Relaxed structures: Fm-3m Ag(100) on P21/c NdS2(100)

4 cells of Ag(100) on 1 of NdS2(100), with [001] along [010]; the film is strained by −1.2% and −1.6% in the plane and +1.9% along its normal. The learned potential PET-MAD placed the film on the substrate, for up to three pairs of terminations. DFT then relaxed up to 6 Å on each side of the interface, with the rest of the substrate held and the rest of the film rigid, and the same atoms of each slab alone.

The interface (Ag24Nd12S24), relaxed in r2SCAN+rVV10:
60
Lattice="4.0351 0 0 0 8.0378 0 0 0 50.4" pbc="T T F"
S 1.075 1.015 7.606
S 0.944 5.035 7.608
Nd 3.2 2.971 8.441
Nd 2.854 6.991 8.439
S 3.411 0.851 10.724
S 1.396 3.16 10.68
S 2.641 4.869 10.723
S 0.62 7.18 10.682
Nd 1.167 1.036 12.991
Nd 0.85 5.054 12.991
S 3.071 3.005 13.732
S 2.981 7.024 13.732
S 1.054 1.003 15.886
S 0.964 5.022 15.886
Nd 3.185 2.973 16.627
Nd 2.868 6.992 16.627
S 1.391 3.153 18.838
S 0.626 7.172 18.838
S 3.409 0.858 18.879
S 2.644 4.877 18.879
Nd 1.167 1.038 21.09
Nd 0.85 5.057 21.09
S 3.071 3.008 21.831
S 2.981 7.027 21.831
S 1.054 1.006 23.985
S 0.964 5.025 23.985
Nd 3.185 2.976 24.726
Nd 2.868 6.995 24.726
S 3.391 0.871 27.004
S 1.403 3.155 26.966
S 2.664 4.89 27.005
S 0.617 7.173 26.965
Nd 1.177 1.074 29.179
Nd 0.843 5.095 29.179
S 3.086 3.034 29.995
S 2.976 7.059 29.999
Ag 4.008 2.021 32.336
Ag 1.954 4.066 32.349
Ag 1.958 0.039 32.36
Ag 4.001 6.044 32.366
Ag 3.993 0.038 34.441
Ag 1.968 2.038 34.429
Ag 3.992 4.049 34.438
Ag 1.968 6.054 34.446
Ag 1.976 0.029 36.526
Ag 3.985 2.046 36.522
Ag 1.976 4.044 36.525
Ag 3.985 6.064 36.525
Ag 3.99 0.032 38.609
Ag 1.972 2.041 38.609
Ag 3.99 4.05 38.609
Ag 1.972 6.06 38.609
Ag 1.969 0.029 40.697
Ag 3.987 2.039 40.697
Ag 1.969 4.048 40.697
Ag 3.987 6.058 40.697
Ag 3.986 0.03 42.745
Ag 1.969 2.04 42.745
Ag 3.986 4.049 42.745
Ag 1.969 6.059 42.745

The strained slab of Fm-3m Ag(100) alone (Ag24), relaxed in r2SCAN+rVV10:
24
Lattice="4.0351 0 0 0 8.0378 0 0 0 24" pbc="T T F"
Ag 1.977 0.032 6.863
Ag 3.994 2.041 6.862
Ag 1.977 4.05 6.862
Ag 3.994 6.06 6.862
Ag 3.995 0.032 8.908
Ag 1.977 2.041 8.909
Ag 3.994 4.05 8.909
Ag 1.976 6.059 8.908
Ag 1.978 0.031 10.973
Ag 3.996 2.041 10.973
Ag 1.978 4.051 10.973
Ag 3.995 6.061 10.972
Ag 3.996 0.033 13.041
Ag 1.978 2.042 13.041
Ag 3.996 4.052 13.041
Ag 1.978 6.061 13.041
Ag 1.975 0.03 15.129
Ag 3.992 2.04 15.129
Ag 1.975 4.049 15.129
Ag 3.992 6.059 15.129
Ag 3.992 0.031 17.178
Ag 1.974 2.041 17.178
Ag 3.992 4.05 17.178
Ag 1.974 6.06 17.178
